Relaxed point defects in Mg6HgIn (P-6m2)

Each is one defect in a periodic cell, named by the atoms that it adds and removes. Nearby atoms may have rearranged, and its site needn't be the most stable one. Unless it was free, the lattice is the bulk crystal's, which may come from another functional.

One interstitial H atom (HHgInMg6), relaxed in r2SCAN with the lattice free:
9
Lattice="0 0 -4.968 -3.1489 -5.4541 0 -3.1489 5.4541 0" pbc="T T T"
In -3.146 -1.809 -2.568
Mg -4.749 0.902 -2.633
Mg -1.543 0.902 -2.633
Mg -3.146 3.678 -2.633
H -3.146 1.827 -1.395
Hg -3.146 -5.445 -0.172
Mg -4.718 -2.716 -0.11
Mg -1.574 -2.716 -0.11
Mg -3.146 0.006 -0.11
